Relaxed surfaces of Sc3TlO (Pm-3m)

Miller indices refer to the conventional cell with roughly a = 4.4 Å. A slab's termination, or an adsorbate's site, needn't be the most stable one. Unless it was free, the lattice is the bulk crystal's, which may come from another functional.

A (100) slab (3 O, 9 Sc and 3 Tl atoms), relaxed in r2SCAN+rVV10 with the first 5 atoms held:
15
Lattice="4.4192 0 0 0 4.4192 0 0 0 25.9479" pbc="T T F"
Tl 0 0 11.869
Sc 2.21 2.21 11.869
Sc 2.21 0 14.079
Sc 0 2.21 14.079
O 2.21 2.21 14.079
Sc 2.21 2.21 7.39
Tl 0 0 7.505
Sc 2.21 0 9.628
Sc 0 2.21 9.628
O 2.21 2.21 9.646
Tl 0 0 16.325
Sc 2.21 2.21 16.275
Sc 2.21 0 18.52
Sc 0 2.21 18.52
O 2.21 2.21 18.542

A (111) slab (4 O, 12 Sc and 4 Tl atoms), relaxed in r2SCAN+rVV10 with the first 10 atoms held:
20
Lattice="6.2497 0 0 3.1248 5.4124 0 0 0 23.8299" pbc="T T F"
O 6.25 3.608 10.001
Tl 0 0 11.277
Sc 3.125 0 11.277
Sc 1.562 2.706 11.277
Sc 4.687 2.706 11.277
O 3.125 1.804 12.553
Sc 1.562 0.902 13.829
Sc 4.687 0.902 13.829
Sc 3.125 3.608 13.829
Tl 6.25 3.608 13.829
O 0 0 7.811
Sc 6.25 1.827 8.593
Sc 4.707 4.499 8.593
Sc 7.792 4.499 8.593
Tl 3.125 1.804 8.754
O 0 0 15.066
Tl 3.125 1.804 16.414
Sc 6.25 1.764 16.463
Sc 4.653 4.53 16.463
Sc 7.847 4.53 16.463

A (110) slab (8 O, 24 Sc and 8 Tl atoms), relaxed in r2SCAN+rVV10:
40
Lattice="6.2497 0 0 0 8.8383 0 0 0 27.3993" pbc="T T F"
Sc 1.665 6.629 7.52
Sc 4.585 6.629 7.52
Sc 3.125 0.1 8.894
Sc 3.125 4.319 8.894
Tl 0 4.486 8.956
Tl 0 8.772 8.956
O 3.125 6.629 9.116
O 3.125 2.21 9.177
Sc 1.515 2.21 10.491
Sc 4.734 2.21 10.491
Sc 1.58 6.629 10.613
Sc 4.669 6.629 10.613
Sc 0 0.011 12.132
Tl 3.125 0.008 12.126
O 0 2.21 12.102
Sc 0 4.409 12.132
Tl 3.125 4.411 12.126
O 0 6.629 12.165
Sc 1.555 2.21 13.677
Sc 4.694 2.21 13.677
Sc 1.569 6.629 13.723
Sc 4.68 6.629 13.723
O 3.125 2.21 15.235
Tl 0 4.427 15.273
Sc 3.125 4.43 15.267
O 3.125 6.629 15.297
Tl 0 8.831 15.273
Sc 3.125 8.828 15.267
Sc 1.545 2.21 16.786
Sc 4.705 2.21 16.786
Sc 1.61 6.629 16.908
Sc 4.64 6.629 16.908
O 0 6.629 18.223
O 0 2.21 18.283
Tl 3.125 0.067 18.443
Tl 3.125 4.353 18.443
Sc 0 4.519 18.505
Sc 0 8.738 18.505
Sc 1.46 2.21 19.879
Sc 4.79 2.21 19.879

A (221) slab (14 O, 42 Sc and 14 Tl atoms), relaxed in r2SCAN+rVV10:
70
Lattice="6.2497 0 0 0 18.749 0 0 0 25.2114" pbc="T T F"
Sc 0 17.934 7.38
Tl 3.125 17.691 7.501
Sc 1.594 15.135 8.06
Sc 4.656 15.135 8.06
Sc 1.474 5.771 8.277
Sc 4.775 5.771 8.277
O 0 1.011 8.365
O 3.125 10.502 8.494
Sc 3.125 12.492 8.746
Sc 0 3.123 8.778
Tl 0 12.511 8.83
Tl 3.125 3.255 8.911
Sc 1.547 9.798 9.465
Sc 4.703 9.798 9.465
Sc 1.614 0.597 9.617
Sc 4.635 0.597 9.617
O 3.125 14.591 9.626
O 0 5.172 9.77
Tl 0 16.67 10.341
Tl 3.125 7.268 10.41
Sc 3.125 16.684 10.38
Sc 0 7.265 10.518
O 0 9.371 11.04
O 3.125 0.017 11.131
Sc 1.565 14.057 11.066
Sc 4.684 14.057 11.066
Sc 1.554 4.655 11.198
Sc 4.696 4.655 11.198
Sc 0 11.435 11.754
Tl 3.125 11.442 11.797
Tl 0 2.083 11.887
Sc 3.125 2.081 11.907
O 0 13.527 12.534
Sc 1.562 8.854 12.606
Sc 4.687 8.854 12.606
Sc 1.562 18.228 12.606
Sc 4.687 18.228 12.606
O 3.125 4.18 12.677
Sc 0 15.626 13.305
Tl 3.125 15.624 13.324
Tl 0 6.265 13.415
Sc 3.125 6.273 13.457
Sc 1.571 13.052 14.013
Sc 4.679 13.052 14.013
Sc 1.56 3.651 14.146
Sc 4.69 3.651 14.146
O 0 17.69 14.08
O 3.125 8.336 14.172
Sc 3.125 10.442 14.693
Sc 0 1.023 14.831
Tl 0 10.439 14.801
Tl 3.125 1.037 14.871
O 3.125 12.536 15.441
O 0 3.117 15.585
Sc 1.511 17.11 15.594
Sc 4.739 17.11 15.594
Sc 1.578 7.909 15.746
Sc 4.672 7.909 15.746
Tl 0 14.453 16.3
Tl 3.125 5.196 16.381
Sc 3.125 14.584 16.433
Sc 0 5.216 16.466
O 0 7.206 16.718
O 3.125 16.696 16.847
Sc 1.65 11.936 16.934
Sc 4.599 11.936 16.934
Sc 1.531 2.572 17.152
Sc 4.719 2.572 17.152
Tl 0 0.016 17.71
Sc 3.125 18.523 17.832

A (311) slab (8 O, 24 Sc and 8 Tl atoms), relaxed in r2SCAN+rVV10 with the first 14 atoms held:
40
Lattice="6.2497 0 0 3.1248 10.3639 0 0 0 25.5594" pbc="T T F"
Sc 1.562 4.24 11.447
Sc 4.687 4.24 11.447
Sc 3.125 9.422 11.447
Tl 6.25 9.422 11.447
O 3.125 2.827 12.114
Sc 1.562 1.413 12.78
Sc 4.687 1.413 12.78
Tl 3.125 6.595 12.78
Sc 6.25 6.595 12.78
O 0 0 13.446
Sc 3.125 3.769 14.112
Tl 6.25 3.769 14.112
Sc 4.687 8.951 14.112
Sc 7.812 8.951 14.112
Sc 3.125 7.455 7.468
Tl 6.25 7.559 7.561
O 3.125 0.719 8.424
Sc 4.661 9.908 8.634
Sc 7.838 9.908 8.634
Sc 6.25 4.688 8.767
Tl 3.125 4.798 8.883
O 3.125 8.491 9.451
Sc 3.125 1.993 9.941
Tl 6.25 1.875 10.123
Sc 4.701 7.077 10.122
Sc 7.798 7.077 10.122
O 6.25 5.637 10.782
O 6.25 7.538 14.83
Tl 3.125 0.946 15.442
Sc 6.25 0.982 15.396
Sc 4.667 6.122 15.523
Sc 7.832 6.122 15.523
O 3.125 4.699 16.133
Sc 1.566 3.316 16.771
Sc 4.684 3.316 16.771
Tl 3.125 8.53 16.84
Sc 6.25 8.402 16.886
O 6.25 1.965 17.439
Sc 1.572 0.527 18.019
Sc 4.677 0.527 18.019

A (111) slab (8 O, 24 Sc and 8 Tl atoms), relaxed in r2SCAN+rVV10:
40
Lattice="6.2497 0 0 0 10.8247 0 0 0 25.1056" pbc="T T F"
O 0 10.818 7.82
Sc 1.583 0.916 8.584
Sc 4.666 0.916 8.584
Sc 3.125 3.563 8.605
Sc 1.52 6.338 8.626
Sc 4.73 6.338 8.626
Sc 0 8.998 8.614
Tl 0 3.635 8.691
Tl 3.125 8.992 8.719
O 3.125 1.811 9.988
O 0 7.213 10.031
Tl 3.125 5.411 11.217
Sc 3.125 10.821 11.249
Tl 0 0.001 11.287
Sc 1.555 2.703 11.254
Sc 4.694 2.703 11.254
Sc 0 5.412 11.28
Sc 1.561 8.123 11.276
Sc 4.689 8.123 11.276
O 0 3.603 12.55
O 3.125 9.026 12.556
Tl 3.125 1.803 13.819
Sc 1.564 4.506 13.829
Sc 4.685 4.506 13.829
Sc 3.125 7.216 13.825
Sc 0 1.808 13.857
Tl 0 7.218 13.889
Sc 1.57 9.926 13.852
Sc 4.68 9.926 13.852
O 3.125 5.416 15.074
O 0 10.818 15.118
Tl 0 3.637 16.386
Tl 3.125 8.994 16.415
Sc 1.541 0.888 16.522
Sc 4.708 0.888 16.522
Sc 3.125 3.63 16.492
Sc 1.605 6.29 16.48
Sc 4.645 6.29 16.48
Sc 0 9.066 16.501
O 3.125 1.811 17.286

A (221) slab (7 O, 21 Sc and 7 Tl atoms), relaxed in r2SCAN+rVV10 with the first 12 atoms held:
35
Lattice="6.2497 0 0 3.1248 9.3745 0 0 0 25.2114" pbc="T T F"
Tl 3.125 7.291 11.133
Sc 6.25 7.291 11.133
O 3.125 0 11.869
Sc 1.562 4.687 11.869
Sc 4.687 4.687 11.869
Sc 3.125 2.083 12.606
Tl 6.25 2.083 12.606
O 3.125 4.166 13.342
Sc 4.687 8.854 13.342
Sc 7.812 8.854 13.342
Sc 3.125 6.25 14.079
Tl 6.25 6.25 14.079
Sc 1.478 1.639 7.487
Sc 4.772 1.639 7.487
Sc 3.125 8.382 8.06
Tl 6.25 8.383 8.114
Sc 4.723 5.692 8.803
Sc 7.776 5.692 8.803
O 6.25 1.046 9.002
Tl 3.125 3.14 9.609
Sc 6.25 3.133 9.75
Sc 1.566 0.51 10.4
Sc 4.684 0.51 10.4
O 6.25 5.243 10.381
O 3.125 8.365 14.836
Sc 1.606 3.615 14.897
Sc 4.643 3.615 14.897
Tl 3.125 0.994 15.545
Sc 6.25 1.071 15.732
O 6.25 3.189 16.13
Sc 4.671 7.796 16.405
Sc 7.829 7.796 16.405
Tl 3.125 5.235 16.953
Sc 6.25 5.064 17.195
O 6.25 7.023 17.373

A (211) slab (6 O, 18 Sc and 6 Tl atoms), relaxed in r2SCAN+rVV10 with the first 10 atoms held:
30
Lattice="6.2497 0 0 0 7.6542 0 0 0 24.8227" pbc="T T F"
Sc 1.562 2.551 11.058
Sc 4.687 2.551 11.058
O 0 1.276 11.96
Tl 0 5.103 11.96
Sc 3.125 5.103 11.96
Sc 1.562 0 12.862
Sc 4.687 0 12.862
Sc 0 2.551 13.764
Tl 3.125 2.551 13.764
O 3.125 6.379 13.764
Sc 1.554 0.023 7.507
Sc 4.695 0.023 7.507
Tl 0 2.531 8.289
Sc 3.125 2.628 8.251
O 0 6.405 8.399
Sc 1.544 5.093 9.213
Sc 4.706 5.093 9.213
Tl 3.125 0.014 10.135
O 3.125 3.816 10.124
Sc 0 7.636 10.211
Sc 1.565 5.093 14.669
Sc 4.684 5.093 14.669
Tl 0 0.003 15.547
O 0 3.825 15.579
Sc 3.125 7.594 15.713
Sc 1.533 2.542 16.617
Sc 4.717 2.542 16.617
O 3.125 1.423 17.021
Tl 3.125 4.993 17.285
Sc 0 5.15 17.365

A (311) slab (8 O, 24 Sc and 8 Tl atoms), relaxed in r2SCAN+rVV10 with the first 15 atoms held:
40
Lattice="6.2497 0 0 3.1248 10.3639 0 0 0 26.2257" pbc="T T F"
Sc 1.562 4.24 11.447
Sc 4.687 4.24 11.447
Sc 3.125 9.422 11.447
Tl 6.25 9.422 11.447
O 3.125 2.827 12.114
Sc 1.562 1.413 12.78
Sc 4.687 1.413 12.78
Tl 3.125 6.595 12.78
Sc 6.25 6.595 12.78
O 0 0 13.446
Sc 3.125 3.769 14.112
Tl 6.25 3.769 14.112
Sc 4.687 8.951 14.112
Sc 7.812 8.951 14.112
O 6.25 7.537 14.778
Sc 3.125 7.441 7.494
Tl 6.25 7.605 7.568
Sc 4.649 9.885 8.671
Sc 7.85 9.885 8.671
Sc 6.25 4.686 8.754
Tl 3.125 4.762 8.863
O 3.125 8.476 9.485
Sc 3.125 1.994 10
Tl 6.25 1.869 10.081
Sc 4.7 7.066 10.122
Sc 7.8 7.066 10.122
O 6.25 5.632 10.775
Tl 3.125 0.969 15.408
Sc 6.25 0.986 15.389
Sc 4.671 6.114 15.519
Sc 7.828 6.114 15.519
O 3.125 4.69 16.132
Sc 1.562 3.308 16.771
Sc 4.688 3.308 16.771
Tl 3.125 8.518 16.791
Sc 6.25 8.396 16.892
O 6.25 1.94 17.471
Sc 1.567 0.501 18.011
Sc 4.683 0.501 18.011
O 6.25 9.701 18.431

A (221) slab (7 O, 21 Sc and 7 Tl atoms), relaxed in r2SCAN+rVV10 with the first 15 atoms held:
35
Lattice="6.2497 0 0 3.1248 9.3745 0 0 0 24.4749" pbc="T T F"
Sc 1.562 0.521 10.396
Sc 4.687 0.521 10.396
O 6.25 5.208 10.396
Tl 3.125 7.291 11.133
Sc 6.25 7.291 11.133
O 3.125 0 11.869
Sc 1.562 4.687 11.869
Sc 4.687 4.687 11.869
Sc 3.125 2.083 12.606
Tl 6.25 2.083 12.606
O 3.125 4.166 13.342
Sc 4.687 8.854 13.342
Sc 7.812 8.854 13.342
Sc 3.125 6.25 14.079
Tl 6.25 6.25 14.079
Sc 1.477 1.641 7.481
Sc 4.773 1.641 7.481
O 3.125 6.382 7.802
Sc 3.125 8.369 8.037
Tl 6.25 8.421 8.134
Sc 4.704 5.695 8.79
Sc 7.796 5.695 8.79
O 6.25 1.045 8.986
Tl 3.125 3.132 9.618
Sc 6.25 3.131 9.738
O 3.125 8.354 14.803
Sc 1.614 3.595 14.868
Sc 4.635 3.595 14.868
Tl 3.125 0.981 15.568
Sc 6.25 1.073 15.707
O 6.25 3.193 16.12
Sc 4.657 7.809 16.364
Sc 7.843 7.809 16.364
Tl 3.125 5.266 16.965
Sc 6.25 5.029 17.095

A (211) slab (12 O, 36 Sc and 12 Tl atoms), relaxed in r2SCAN+rVV10:
60
Lattice="6.2497 0 0 0 15.3085 0 0 0 25.7247" pbc="T T F"
Sc 1.543 0.042 7.507
Sc 4.707 0.042 7.507
Tl 0 2.52 8.321
Sc 3.125 2.634 8.256
Sc 3.125 10.159 8.363
Tl 0 10.36 8.41
O 0 14.093 8.447
O 0 6.232 8.662
Sc 1.579 5.124 9.12
Sc 4.671 5.124 9.12
Sc 1.567 12.753 9.188
Sc 4.683 12.753 9.188
Sc 0 7.759 9.926
O 3.125 3.825 10.131
Tl 3.125 7.647 10.125
O 3.125 11.486 10.114
Tl 3.125 0.027 10.159
Sc 0 15.297 10.255
Sc 1.567 10.226 11.047
Sc 4.682 10.226 11.047
Sc 1.556 2.557 11.056
Sc 4.694 2.557 11.056
Tl 0 5.086 11.949
Sc 3.125 5.117 11.918
O 0 8.927 11.915
Sc 3.125 12.765 11.947
O 0 1.281 12.001
Tl 0 12.766 11.978
Sc 1.549 7.634 12.791
Sc 4.7 7.634 12.791
Sc 1.575 0.02 12.934
Sc 4.674 0.02 12.934
O 3.125 6.373 13.723
Tl 3.125 10.196 13.747
Sc 0 2.538 13.806
Tl 3.125 2.568 13.776
Sc 0 10.198 13.778
O 3.125 14.035 13.809
Sc 1.569 5.097 14.669
Sc 4.681 5.097 14.669
Sc 1.557 12.737 14.678
Sc 4.692 12.737 14.678
Sc 3.125 7.665 15.47
Tl 0 0.007 15.6
O 0 3.829 15.594
Tl 0 7.627 15.566
O 0 11.476 15.611
Sc 3.125 15.204 15.799
Sc 1.558 10.209 16.537
Sc 4.691 10.209 16.537
Sc 1.546 2.53 16.605
Sc 4.704 2.53 16.605
O 3.125 1.422 17.062
O 3.125 8.87 17.278
Tl 3.125 12.602 17.315
Tl 3.125 5.134 17.404
Sc 0 12.804 17.362
Sc 0 5.02 17.469
Sc 1.582 7.612 18.218
Sc 4.668 7.612 18.218

A (310) slab (8 O, 24 Sc and 8 Tl atoms), relaxed in r2SCAN+rVV10 with the first 15 atoms held:
40
Lattice="4.4192 0 0 0 13.9746 0 0 0 26.7784" pbc="T T F"
Sc 2.21 6.289 11.642
Sc 2.21 13.276 11.642
Sc 0 4.192 12.341
O 2.21 4.192 12.341
Tl 0 11.18 12.341
Sc 2.21 2.096 13.04
Sc 2.21 9.084 13.04
Sc 0 0 13.739
O 2.21 0 13.739
Tl 0 6.987 13.739
Sc 2.21 4.891 14.437
Sc 2.21 11.878 14.437
Tl 0 2.795 15.136
Sc 0 9.782 15.136
O 2.21 9.782 15.136
Sc 2.21 11.697 7.554
Tl 0 9.784 8.233
Sc 2.21 0.59 8.719
Sc 2.21 7.664 8.816
Sc 0 12.566 9.547
Tl 0 5.635 9.601
O 2.21 12.542 9.575
Sc 2.21 3.623 10.165
Sc 2.21 10.465 10.303
Tl 0 1.429 10.825
Sc 0 8.374 10.934
O 2.21 8.373 10.944
Sc 2.21 0.718 15.803
Sc 2.21 7.642 15.947
O 2.21 5.536 16.536
Tl 0 12.624 16.526
Sc 0 5.612 16.729
Sc 2.21 3.488 17.252
Sc 2.21 10.427 17.264
Sc 0 1.455 17.911
Tl 0 8.456 17.888
O 2.21 1.439 17.965
Sc 2.21 13.356 18.613
O 2.21 11.376 19.182
Sc 0 11.142 19.261
